Relaxed point defects in HfSn2O6 (Pmmm)

Each is one defect in a periodic cell, named by the atoms that it adds and removes. Nearby atoms may have rearranged, and its site needn't be the most stable one. Unless it was free, the lattice is the bulk crystal's, which may come from another functional.

Sn in place of one O atom (Hf16O95Sn33, charge +2), loosely relaxed in r2SCAN:
144
Lattice="6.7746 -6.4091 0 6.7746 6.4091 0 0 0 20.3342" pbc="T T T"
Sn 6.777 -3.195 0.007
O 5.456 -1.597 -0.002
O 8.098 -1.596 0.009
Sn 6.777 0.003 0.001
O 8.097 1.602 -0.001
Sn 6.777 3.202 0.001
O 5.456 4.802 -0.002
O 8.098 4.801 0.009
Sn 6.777 6.4 0.007
O 3.394 -3.206 1.302
O 3.384 0.003 1.294
O 10.168 0.002 1.301
O 3.384 3.202 1.293
O 6.769 -3.191 2.058
O 6.767 0.004 2.065
O 6.767 3.201 2.065
O 6.769 6.396 2.058
Hf 6.767 -4.806 3.328
Hf 10.154 -3.203 3.341
Hf 3.38 -0.001 3.342
O 2.067 -1.604 3.385
O 4.698 -1.599 3.389
Hf 6.77 -1.584 3.369
O 8.841 -1.6 3.384
O 11.473 -1.605 3.389
Hf 10.158 0.002 3.364
O 2.064 1.602 3.364
O 4.692 1.603 3.397
Hf 6.769 1.603 3.384
O 8.842 1.602 3.394
O 11.474 1.603 3.373
Hf 10.158 3.203 3.365
Hf 6.77 4.79 3.369
O 6.777 -6.387 4.688
O 6.776 -3.226 4.688
O 6.754 0.003 4.707
O 6.756 3.202 4.707
O 10.118 -3.215 5.447
O 3.408 -3.208 5.459
O 3.345 0.011 5.451
O 10.182 0.005 5.457
Sn 6.687 -3.147 6.694
O 8.07 -1.595 6.697
Sn 10.121 -1.601 6.747
Sn 13.461 -0.056 6.694
Sn 3.46 1.604 6.7
O 8.071 4.801 6.699
O 5.454 -4.806 6.785
Sn 3.345 -1.602 6.751
O 5.41 -1.553 6.775
Sn 6.786 0.007 6.763
O 5.478 1.603 6.799
O 8.092 1.602 6.767
Sn 10.149 1.603 6.766
Sn 6.787 3.199 6.763
O 5.412 4.758 6.768
O 8.082 -4.806 7.006
O 10.125 -3.223 8.08
O 3.345 0.024 8.088
O 10.125 -0.007 8.078
O 10.122 3.212 8.08
O 6.89 -3.1 8.741
O 0.111 -0.104 8.741
O 6.793 0.004 8.839
O 6.798 3.198 8.838
Sn 8.035 -4.806 9.168
O 4.754 -1.676 10.102
Sn 6.819 -1.586 10.14
O 11.526 -1.541 10.101
Sn 10.087 -0.02 10.125
O 11.33 1.602 10.128
Sn 10.08 3.219 10.127
Sn 6.817 4.789 10.139
O 2.107 -1.554 10.156
O 8.88 -1.647 10.156
Sn 3.568 -0.058 10.159
O 4.76 1.599 10.151
Sn 6.809 1.601 10.171
O 8.818 1.599 10.166
Sn 3.555 3.253 10.157
Sn 6.248 -4.809 11.164
O 6.775 -0.002 11.477
O 6.78 3.204 11.476
O 6.779 -2.911 11.679
O 6.773 6.11 11.681
O 3.433 -3.192 12.193
O 3.403 0.005 12.198
O 10.212 -0.014 12.193
O 3.403 3.199 12.2
O 5.552 -4.807 13.231
O 8.097 -4.808 13.498
Sn 3.416 1.602 13.543
O 5.472 1.602 13.524
O 8.113 1.601 13.513
Sn 10.162 1.602 13.501
Sn 3.442 -1.614 13.555
Sn 10.217 -1.592 13.555
Sn 6.793 0.017 13.559
Sn 6.794 3.186 13.559
Sn 6.872 -3.115 13.705
O 5.486 -1.567 13.66
O 8.165 -1.532 13.655
Sn 0.097 -0.091 13.706
O 8.166 4.736 13.655
O 5.487 4.769 13.664
O 3.504 -3.252 14.828
O 10.146 -3.214 14.835
O 3.372 0.008 14.834
O 10.278 0.046 14.828
O 6.792 0.015 15.625
O 6.794 3.189 15.625
O 6.771 -6.369 15.681
O 6.772 -3.245 15.68
Hf 3.406 -3.208 16.932
O 2.084 -1.61 16.897
O 4.715 -1.597 16.918
O 8.859 -1.594 16.898
O 11.49 -1.607 16.918
Hf 3.396 0 16.933
Hf 10.181 0.004 16.932
O 2.079 1.602 16.947
O 4.71 1.602 16.916
Hf 6.788 1.602 16.945
O 8.865 1.602 16.906
Hf 3.396 3.205 16.933
Hf 6.786 -1.573 16.966
O 11.497 1.602 16.981
Hf 6.786 4.777 16.966
Hf 6.788 -4.807 17.065
O 6.793 -3.168 18.289
O 6.787 0.002 18.271
O 6.787 3.202 18.271
O 6.793 6.372 18.289
O 3.39 -3.203 18.996
O 10.162 -3.199 18.995
O 3.388 -0.005 18.995
O 10.165 -0.001 18.996
O 5.464 -4.807 20.313
O 8.092 -4.807 20.32
Sn 3.389 -1.606 20.317
Sn 10.164 -1.598 20.316
Sn 3.387 1.602 20.305
O 5.455 1.602 20.323
Sn 10.167 1.603 20.316

Sn in place of one O atom (Hf16O95Sn33, charge +4), loosely relaxed in r2SCAN:
144
Lattice="6.7746 -6.4091 0 6.7746 6.4091 0 0 0 20.3342" pbc="T T T"
Sn 6.792 -3.2 0.004
Sn 0.017 -0.005 0.004
Sn 6.793 0.005 0
O 8.117 1.602 0.01
Sn 10.186 1.602 0.008
Sn 6.793 3.199 0
O 3.401 -3.195 1.303
O 3.395 0.004 1.296
O 10.176 -0.009 1.303
O 3.395 3.201 1.296
O 6.757 -3.19 2.063
O 6.757 0.002 2.071
O 6.757 3.203 2.071
O 6.757 6.394 2.063
Hf 6.746 -4.807 3.331
Hf 10.136 -3.205 3.338
Hf 3.361 0 3.338
O 2.048 -1.599 3.401
O 4.678 -1.597 3.413
Hf 6.75 -1.589 3.371
O 8.822 -1.606 3.401
O 11.453 -1.607 3.414
Hf 10.139 -0.002 3.355
O 2.045 1.602 3.381
O 4.673 1.602 3.423
Hf 6.75 1.602 3.385
O 8.823 1.602 3.402
O 11.453 1.602 3.392
Hf 10.139 3.206 3.355
Hf 6.75 4.793 3.372
O 6.744 -3.226 4.708
O 6.729 0 4.729
O 13.519 0.022 4.708
O 6.73 3.205 4.73
O 10.086 -3.221 5.475
O 3.311 0.016 5.476
O 10.126 -0.009 5.457
O 10.126 3.214 5.457
Sn 6.618 -3.163 6.708
Sn 3.286 -1.594 6.734
Sn 10.061 -1.612 6.734
Sn 13.393 -0.042 6.709
Sn 3.421 1.602 6.713
Sn 10.085 1.602 6.72
O 5.382 -4.807 6.798
O 5.351 -1.56 6.843
O 8.006 -1.627 6.778
Sn 6.741 -0.002 6.773
O 8.034 1.602 6.811
Sn 6.742 3.207 6.773
O 5.352 4.763 6.839
O 8.006 4.832 6.778
O 5.432 1.602 6.87
O 8.036 -4.807 7.027
O 10.012 -0.017 8.049
O 10.024 -3.239 8.144
O 3.25 0.035 8.145
O 10.012 3.22 8.05
O 6.798 -3.207 8.811
O 0.019 0.004 8.812
O 6.741 -0.03 8.873
O 6.745 3.234 8.873
Sn 8.006 -4.809 9.175
O 11.327 1.602 9.861
Sn 9.995 -0.006 10.05
O 4.707 -1.732 10.119
O 11.481 -1.477 10.119
O 4.657 1.602 10.134
Sn 9.992 3.209 10.05
Sn 6.765 -1.662 10.167
Sn 3.554 -0.097 10.173
Sn 6.724 1.602 10.158
O 8.752 1.601 10.224
Sn 3.55 3.299 10.172
Sn 6.765 4.867 10.166
O 8.832 -1.653 10.256
O 2.058 -1.55 10.256
O 6.7 -0.032 11.459
O 6.702 3.237 11.459
O 6.78 -6.355 11.557
Sn 5.491 -4.806 11.557
O 6.783 -3.259 11.556
O 3.711 -3.377 12.139
O 10.486 0.172 12.139
O 3.47 -0.002 12.189
O 3.469 3.205 12.189
O 8.253 -1.515 13.421
O 8.122 1.602 13.424
O 8.253 4.719 13.42
O 8.212 -4.807 13.52
Sn 3.547 -1.622 13.516
O 5.587 -1.644 13.539
Sn 10.321 -1.584 13.515
Sn 6.816 0.001 13.543
O 5.523 1.602 13.514
Sn 6.817 3.203 13.542
O 5.587 4.847 13.541
O 5.585 -4.807 13.568
Sn 3.493 1.602 13.562
Sn 7.034 -3.131 13.674
Sn 0.259 -0.074 13.675
Sn 10.1 1.602 13.703
O 3.46 -3.177 14.834
O 3.452 -0.028 14.806
O 10.235 -0.029 14.834
O 3.452 3.232 14.806
O 6.898 -3.201 15.647
O 0.123 -0.005 15.648
O 6.865 -0.015 15.581
O 6.866 3.219 15.581
O 8.929 1.602 16.847
O 2.146 -1.609 16.916
O 4.779 -1.604 16.9
O 8.921 -1.596 16.914
O 11.554 -1.601 16.901
Hf 3.458 -0.002 16.94
O 2.147 1.602 16.896
O 4.773 1.602 16.862
Hf 6.847 1.602 16.92
O 11.557 1.602 16.886
Hf 3.458 3.207 16.94
Hf 6.854 -4.807 17.014
Hf 3.465 -3.199 16.986
Hf 6.851 -1.579 16.99
Hf 10.24 -0.007 16.985
Hf 6.851 4.782 16.99
O 6.838 0.028 18.249
O 6.838 3.176 18.249
O 6.826 -3.196 18.267
O 0.051 -0.009 18.267
O 3.421 -3.213 19.007
O 3.422 0 18.987
O 10.195 0.009 19.007
O 3.422 3.205 18.987
O 5.478 -4.807 20.318
O 8.111 -4.807 20.325
Sn 3.41 -1.598 20.319
O 5.476 -1.596 20.298
O 8.114 -1.598 20.321
Sn 10.185 -1.607 20.319
Sn 3.409 1.602 20.308
O 5.475 1.602 20.314
O 5.476 4.801 20.298
O 8.114 4.803 20.321

Sn in place of one O atom (Hf16O95Sn33, charge +6), relaxed in r2SCAN:
144
Lattice="6.7746 -6.4091 0 6.7746 6.4091 0 0 0 20.3342" pbc="T T T"
Sn 10.065 -1.681 0.022
Sn 3.29 -1.526 0.022
Sn 10.165 1.601 0.01
Sn 6.446 -3.04 0.08
O 8.004 -1.654 0.141
Sn 13.225 -0.166 0.078
O 8.148 1.602 0.095
O 8.004 4.854 0.14
O 3.444 -3.166 1.296
O 10.212 -0.041 1.296
O 10.053 -3.272 1.363
O 3.276 0.063 1.365
Sn 4.581 1.599 1.382
O 6.604 -3.231 2.048
O 13.383 0.025 2.046
O 6.348 0.176 1.973
O 6.351 3.029 1.976
O 1.826 -1.69 3.288
O 8.601 -1.519 3.289
O 8.682 1.602 3.305
O 11.248 -1.655 3.387
Hf 6.508 -1.579 3.392
O 4.473 -1.548 3.389
Hf 10.021 0 3.414
O 1.85 1.603 3.405
O 4.473 1.601 3.393
O 11.308 1.6 3.378
Hf 10.024 3.203 3.413
Hf 6.508 4.782 3.391
Hf 6.565 -4.808 3.49
Hf 9.784 -3.127 3.548
Hf 3.006 -0.08 3.549
Hf 6.72 1.602 3.61
O 6.622 -3.143 4.664
O 13.402 -0.064 4.663
O 6.613 -0.047 4.701
O 6.61 3.251 4.702
O 10.04 -0.014 5.446
O 10.041 3.217 5.445
O 10.011 -3.2 5.505
O 3.234 -0.006 5.506
O 7.969 1.602 6.637
O 5.362 -4.808 6.683
O 7.98 -4.807 6.691
O 7.985 -1.6 6.739
O 5.349 1.601 6.715
O 7.985 4.802 6.74
Sn 6.668 -3.198 6.805
O 5.347 -1.603 6.768
Sn 6.664 -0.009 6.831
Sn 13.443 -0.008 6.805
Sn 10.056 1.602 6.786
Sn 6.663 3.212 6.832
O 5.347 4.807 6.768
Sn 3.279 -1.622 6.851
Sn 10.054 -1.583 6.851
Sn 3.277 1.602 6.863
O 10.081 -3.199 8.112
O 3.305 -0.007 8.113
O 10.068 0.027 8.097
O 10.069 3.177 8.097
O 6.75 -3.206 8.841
O 13.525 0.001 8.841
O 6.747 0.009 8.856
O 6.747 3.195 8.857
Sn 6.765 -4.807 10.143
O 4.692 -1.609 10.146
O 11.467 -1.595 10.146
O 11.472 1.602 10.142
Sn 10.152 -3.2 10.166
O 2.061 -1.609 10.191
Sn 6.763 -1.604 10.152
O 8.835 -1.596 10.191
Sn 3.377 -0.004 10.166
Sn 10.151 0.009 10.167
O 2.063 1.603 10.191
O 4.691 1.602 10.161
Sn 6.761 1.603 10.171
O 8.831 1.603 10.203
Sn 10.152 3.196 10.167
Sn 6.763 4.809 10.153
O 6.783 -3.211 11.465
O 0.009 0.008 11.465
O 6.78 -0.005 11.473
O 6.779 3.21 11.474
O 3.465 -3.228 12.243
O 3.444 -0.012 12.228
O 10.237 0.024 12.243
O 3.444 3.218 12.229
Sn 6.869 -3.197 13.483
Sn 3.481 -1.623 13.491
Sn 10.256 -1.58 13.492
Sn 0.095 -0.006 13.484
Sn 6.865 0.001 13.496
Sn 3.482 1.603 13.465
Sn 10.253 1.603 13.55
Sn 6.863 3.206 13.498
O 8.183 -4.806 13.628
O 5.553 -1.605 13.605
O 8.182 -1.602 13.6
O 5.549 1.603 13.613
O 8.173 1.604 13.622
O 5.553 4.812 13.604
O 8.183 4.807 13.598
O 5.569 -4.806 13.695
O 3.529 0 14.838
O 3.531 3.205 14.837
O 3.508 -3.194 14.898
O 10.281 -0.008 14.899
O 6.893 -0.017 15.635
O 6.89 3.226 15.638
O 6.898 -3.171 15.652
O 0.127 -0.035 15.651
Hf 6.793 -4.808 16.706
Hf 3.724 -0.073 16.793
Hf 3.726 3.278 16.793
Hf 3.509 -3.204 16.938
O 2.274 -1.558 16.911
O 9.048 -1.649 16.907
Hf 7.023 -1.544 16.861
Hf 10.282 0 16.939
O 2.239 1.602 16.917
Hf 6.962 1.604 16.91
O 9.004 1.604 16.943
Hf 7.023 4.753 16.869
O 4.887 1.602 16.978
O 4.935 -1.665 17.057
O 11.708 -1.536 17.058
O 11.627 1.602 17.064
O 7.015 -0.016 18.239
O 7.011 3.22 18.241
O 7.209 -3.47 18.525
O 0.431 0.254 18.517
Sn 2.086 1.604 18.917
O 3.394 -3.168 19.048
O 10.05 -3.223 18.956
O 3.273 0.021 18.959
O 10.164 -0.038 19.049
O 5.55 1.601 20.015
O 5.355 -1.419 20.186
O 5.354 4.624 20.189
O 5.484 -4.809 20.292
Sn 6.885 0.022 20.258
Sn 6.882 3.181 20.261

Sn in place of one O atom (Hf16O95Sn33, charge +3, atomic moments summing to 0.8 μB), relaxed in r2SCAN:
144
Lattice="6.7746 -6.4091 0 6.7746 6.4091 0 0 0 20.3342" pbc="T T T"
O 8.113 -4.807 -0.002
Sn 6.793 -3.2 0.004
Sn 0.019 -0.005 0.004
Sn 6.795 0.005 0.001
O 8.119 1.602 0.016
Sn 10.188 1.602 0.009
Sn 6.795 3.199 0.001
O 3.403 -3.195 1.302
O 3.397 0.003 1.295
O 10.178 -0.01 1.302
O 3.397 3.201 1.295
O 6.758 -3.188 2.058
O 6.759 0.001 2.068
O 6.759 3.203 2.068
O 6.758 6.392 2.058
Hf 6.748 -4.807 3.325
Hf 10.138 -3.205 3.339
Hf 3.363 0.001 3.34
O 2.049 -1.599 3.388
O 4.68 -1.597 3.404
Hf 6.752 -1.588 3.371
O 8.823 -1.606 3.388
O 11.454 -1.607 3.403
Hf 10.14 -0.002 3.355
O 2.046 1.602 3.365
O 4.676 1.602 3.41
Hf 6.752 1.602 3.385
O 8.825 1.602 3.389
O 11.454 1.602 3.38
Hf 10.14 3.206 3.355
Hf 6.752 4.792 3.371
O 6.747 -3.228 4.694
O 6.73 0 4.718
O 13.522 0.024 4.693
O 6.731 3.204 4.718
O 10.123 -0.009 5.444
O 10.123 3.214 5.444
O 10.081 -3.224 5.46
O 3.307 0.02 5.462
Sn 6.619 -3.164 6.699
Sn 3.284 -1.59 6.729
O 8.005 -1.627 6.748
Sn 10.059 -1.614 6.728
Sn 13.393 -0.041 6.698
Sn 3.411 1.603 6.716
Sn 10.082 1.602 6.717
O 8.005 4.832 6.749
O 5.378 -4.806 6.765
O 5.35 -1.561 6.811
Sn 6.738 -0.001 6.77
O 5.427 1.602 6.843
O 8.032 1.602 6.786
Sn 6.739 3.206 6.77
O 5.351 4.764 6.806
O 8.029 -4.807 7.016
O 10.009 -0.019 8.037
O 10.008 3.223 8.037
O 10.034 -3.232 8.125
O 3.26 0.029 8.128
O 6.776 -3.198 8.79
O 6.771 6.403 8.789
O 6.74 -0.031 8.86
O 6.744 3.234 8.859
Sn 7.966 -4.809 9.185
O 11.322 1.603 9.852
Sn 9.995 -0.007 10.048
Sn 9.991 3.21 10.048
O 4.704 -1.73 10.113
O 11.477 -1.48 10.113
O 4.656 1.601 10.125
Sn 6.76 -1.66 10.164
O 8.826 -1.656 10.246
O 2.053 -1.545 10.245
Sn 3.549 -0.094 10.172
Sn 6.722 1.602 10.157
O 8.748 1.601 10.218
Sn 3.542 3.296 10.172
Sn 6.759 4.864 10.164
O 6.699 -0.032 11.464
O 6.703 3.234 11.464
O 6.785 -6.362 11.559
Sn 5.497 -4.806 11.552
O 6.786 -3.251 11.559
O 3.707 -3.372 12.148
O 10.482 0.167 12.149
O 3.471 0.001 12.197
O 3.472 3.203 12.199
O 8.252 -1.514 13.446
O 8.124 1.601 13.448
O 8.253 4.718 13.443
O 8.215 -4.807 13.544
Sn 3.546 -1.625 13.519
Sn 10.321 -1.581 13.52
Sn 6.818 0.001 13.546
O 5.525 1.602 13.539
Sn 6.819 3.203 13.545
O 5.585 -4.806 13.578
O 5.587 -1.643 13.562
Sn 3.494 1.602 13.568
O 5.588 4.846 13.564
Sn 7.031 -3.133 13.679
Sn 0.257 -0.072 13.679
Sn 10.107 1.602 13.708
O 3.456 -0.029 14.822
O 3.455 3.233 14.824
O 3.462 -3.177 14.856
O 10.238 -0.028 14.856
O 6.867 -0.015 15.599
O 6.868 3.218 15.599
O 6.899 -3.201 15.663
O 0.125 -0.004 15.663
O 2.148 -1.609 16.934
O 4.782 -1.604 16.921
O 8.923 -1.597 16.934
O 11.557 -1.601 16.921
Hf 3.461 -0.003 16.937
O 2.15 1.602 16.914
O 4.776 1.602 16.881
Hf 6.849 1.602 16.923
O 8.931 1.602 16.871
O 11.56 1.602 16.909
Hf 3.461 3.207 16.937
Hf 6.857 -4.807 17.016
Hf 3.468 -3.199 16.985
Hf 6.853 -1.579 16.992
Hf 10.243 -0.006 16.985
Hf 6.853 4.783 16.991
O 6.829 -3.197 18.277
O 0.054 -0.008 18.277
O 6.84 0.027 18.26
O 6.84 3.177 18.26
O 3.423 -3.213 19.014
O 3.425 0 18.993
O 10.198 0.008 19.014
O 3.424 3.204 18.993
O 5.479 -4.807 20.324
Sn 3.412 -1.598 20.32
O 5.478 -1.596 20.303
O 8.116 -1.598 20.326
Sn 10.186 -1.607 20.32
Sn 3.411 1.602 20.31
O 5.476 1.602 20.32
O 5.478 4.8 20.303
O 8.116 4.802 20.326

Sn in place of one O atom (Hf16O95Sn33, charge +5, atomic moments summing to 0.7 μB), relaxed in r2SCAN:
144
Lattice="6.7746 -6.4091 0 6.7746 6.4091 0 0 0 20.3342" pbc="T T T"
Sn 6.529 -3.074 0.037
Sn 10.116 -1.67 0.014
Sn 3.341 -1.534 0.014
Sn 13.307 -0.131 0.035
Sn 10.185 1.602 0.002
O 8.049 -1.652 0.134
O 8.162 1.603 0.096
O 8.049 4.854 0.134
O 3.444 -3.171 1.302
O 10.216 -0.033 1.302
O 10.11 -3.251 1.385
O 3.334 0.045 1.385
Sn 4.611 1.601 1.395
O 6.621 -3.226 2.033
O 13.397 0.022 2.032
O 6.379 0.178 1.985
O 6.38 3.027 1.986
O 1.845 -1.687 3.294
O 8.619 -1.52 3.296
O 8.7 1.602 3.321
O 4.491 -1.554 3.407
Hf 6.525 -1.584 3.372
O 11.266 -1.649 3.405
Hf 10.038 0.002 3.406
O 1.873 1.603 3.398
O 4.498 1.602 3.409
O 11.325 1.601 3.383
Hf 10.039 3.202 3.405
Hf 6.525 4.787 3.372
Hf 6.585 -4.807 3.456
Hf 9.804 -3.126 3.543
Hf 3.028 -0.08 3.544
Hf 6.738 1.602 3.621
O 6.639 -3.148 4.657
O 6.626 -0.056 4.704
O 13.415 -0.057 4.657
O 6.625 3.26 4.704
O 10.048 -0.013 5.448
O 10.048 3.217 5.448
O 10.019 -3.2 5.507
O 3.243 -0.005 5.508
O 7.973 1.602 6.637
O 5.365 -4.807 6.688
O 7.986 -4.807 6.693
O 7.99 -1.601 6.743
O 5.355 1.602 6.714
O 7.99 4.804 6.743
Sn 6.673 -3.2 6.797
Sn 3.284 -1.622 6.849
O 5.352 -1.605 6.768
Sn 10.059 -1.583 6.849
Sn 6.669 -0.01 6.83
Sn 13.448 -0.006 6.797
Sn 10.06 1.602 6.783
Sn 6.668 3.214 6.83
O 5.352 4.809 6.769
Sn 3.282 1.602 6.862
O 10.085 -3.198 8.114
O 3.31 -0.007 8.114
O 10.068 0.027 8.098
O 10.069 3.177 8.098
O 6.748 -3.206 8.838
O 13.523 0.001 8.838
O 6.747 0.01 8.858
O 6.747 3.194 8.858
Sn 6.76 -4.807 10.147
O 4.688 -1.609 10.139
O 11.463 -1.596 10.139
O 11.466 1.602 10.139
Sn 10.149 -3.201 10.172
O 2.057 -1.607 10.184
Sn 6.759 -1.605 10.159
O 8.832 -1.597 10.184
Sn 3.374 -0.004 10.172
Sn 10.148 0.007 10.171
O 2.059 1.602 10.184
O 4.687 1.602 10.153
Sn 6.758 1.602 10.182
O 8.828 1.602 10.2
Sn 10.148 3.197 10.171
Sn 6.759 4.809 10.159
O 6.774 -6.403 11.465
O 6.774 -3.211 11.466
O 6.769 -0.006 11.48
O 6.769 3.21 11.48
O 3.45 -3.221 12.24
O 3.44 -0.01 12.231
O 10.224 0.016 12.24
O 3.44 3.214 12.23
Sn 6.847 -3.2 13.497
Sn 3.459 -1.617 13.507
Sn 10.234 -1.588 13.507
Sn 0.073 -0.006 13.497
Sn 6.845 -0.003 13.517
Sn 3.463 1.602 13.482
Sn 10.234 1.602 13.545
Sn 6.844 3.207 13.517
O 8.164 -4.807 13.598
O 5.53 -1.605 13.598
O 8.163 -1.604 13.574
O 5.531 1.602 13.613
O 8.156 1.602 13.609
O 5.53 4.809 13.598
O 8.163 4.808 13.573
O 5.544 -4.807 13.658
O 3.485 0.008 14.85
O 3.486 3.196 14.849
O 3.487 -3.198 14.887
O 10.261 -0.007 14.887
O 6.897 -3.183 15.634
O 0.124 -0.023 15.633
O 6.881 -0.031 15.635
O 6.879 3.235 15.636
Hf 6.8 -4.808 16.752
Hf 3.67 -0.061 16.829
Hf 3.672 3.266 16.828
Hf 3.495 -3.205 16.932
O 2.246 -1.573 16.903
Hf 6.99 -1.581 16.897
O 9.021 -1.633 16.901
Hf 10.268 0.001 16.933
Hf 6.938 1.602 16.886
O 8.986 1.603 16.938
Hf 6.989 4.786 16.898
O 4.896 -1.651 17.036
O 11.671 -1.553 17.036
O 4.865 1.601 16.956
O 11.608 1.602 17.023
O 2.216 1.602 17.051
O 6.996 -0.011 18.237
O 6.994 3.214 18.238
O 7.085 -3.353 18.397
O 0.307 0.144 18.393
O 3.406 -3.174 19.044
O 10.071 -3.195 18.959
O 3.293 -0.008 18.96
O 10.177 -0.031 19.044
Sn 2.091 1.605 19.11
O 5.567 1.602 20.027
O 5.402 -1.449 20.224
O 5.402 4.655 20.225
O 5.495 -4.808 20.278
Sn 6.905 0.013 20.252
Sn 6.903 3.191 20.252
